Relaxed crystal structures

Ca2SnO4 (Pbam), relaxed in PBE:
{"group": "Pbam", "cell": {"a": 5.793, "b": 9.826, "c": 3.302}, "sites": [["Ca", "4g", 0.0707, 0.3184, 0], ["Sn", "2b", 0, 0, 0.5], ["O", "4g", 0.2295, 0.0478, 0], ["O", "4h", 0.1357, 0.8067, 0.5]]}

CaTa2O6 (C2/m), relaxed in PBE:
{"group": "C2/m", "cell": {"a": 10.09, "b": 3.844, "c": 7.331, "beta": 116.27}, "sites": [["Ca", "2a", 0, 0, 0], ["Ta", "4i", 0.8217, 0, 0.3751], ["O", "4i", 0.9822, 0, 0.3128], ["O", "4i", 0.6627, 0, 0.1242], ["O", "4i", 0.2999, 0, 0.4343]]}

CaTa2O6 (P42/mnm), relaxed in PBE:
{"group": "P4_2/mnm", "cell": {"a": 4.907, "c": 9.619}, "sites": [["Ca", "2a", 0, 0, 0], ["Ta", "4e", 0, 0, 0.3325], ["O", "4f", 0.3249, 0.3249, 0], ["O", "8j", 0.2875, 0.2875, 0.308]]}

CaTa2O6 (P21/c), relaxed in PBE:
{"group": "P2_1/c", "cell": {"a": 8.386, "b": 4.923, "c": 5.702, "beta": 92.22}, "sites": [["Ca", "2a", 0, 0, 0], ["Ta", "4e", 0.3339, 0.0064, 0.3302], ["O", "4e", 0.1326, 0.1542, 0.3351], ["O", "4e", 0.2735, 0.79, 0.0594], ["O", "4e", 0.5663, 0.8035, 0.3658]]}

Ca2Hf5O12 (P-1), relaxed in PBE:
{"group": "P-1", "cell": {"a": 6.331, "b": 6.328, "c": 6.388, "alpha": 100.81, "beta": 100.07, "gamma": 97.62}, "sites": [["Hf", "1a", 0, 0, 0], ["Ca", "2i", 0.1356, 0.2801, 0.5899], ["Hf", "2i", 0.5971, 0.1742, 0.3537], ["Hf", "2i", 0.2821, 0.5153, 0.133], ["O", "2i", 0.2827, 0.1866, 0.2052], ["O", "2i", 0.985, 0.3026, 0.9265], ["O", "2i", 0.8636, 0.0603, 0.2791], ["O", "2i", 0.3836, 0.5784, 0.8486], ["O", "2i", 0.8003, 0.4321, 0.5675], ["O", "2i", 0.4911, 0.8277, 0.3402]]}

Ca2Zr5O12 (P1), relaxed in PBE:
{"group": "P1", "cell": {"a": 6.453, "b": 6.319, "c": 6.289, "alpha": 99.8, "beta": 98.69, "gamma": 99.33}, "sites": [["Zr", "1a", 0, 0, 0], ["Ca", "1a", 0.1431, 0.3032, 0.6043], ["Zr", "1a", 0.6125, 0.1287, 0.3067], ["Zr", "1a", 0.325, 0.6028, 0.1465], ["Zr", "1a", 0.8667, 0.6885, 0.388], ["Ca", "1a", 0.3912, 0.862, 0.6952], ["Zr", "1a", 0.6752, 0.3937, 0.8472], ["O", "1a", 0.3172, 0.9314, 0.0993], ["O", "1a", 0.1285, 0.3074, 0.9806], ["O", "1a", 0.9166, 0.0474, 0.3177], ["O", "1a", 0.6961, 0.0928, 0.9388], ["O", "1a", 0.9037, 0.6638, 0.0482], ["O", "1a", 0.0192, 0.8917, 0.6832], ["O", "1a", 0.4384, 0.5678, 0.8377], ["O", "1a", 0.8181, 0.4257, 0.572], ["O", "1a", 0.5794, 0.8073, 0.3946], ["O", "1a", 0.5827, 0.4198, 0.1864], ["O", "1a", 0.1681, 0.5923, 0.4031], ["O", "1a", 0.4539, 0.183, 0.5671]]}
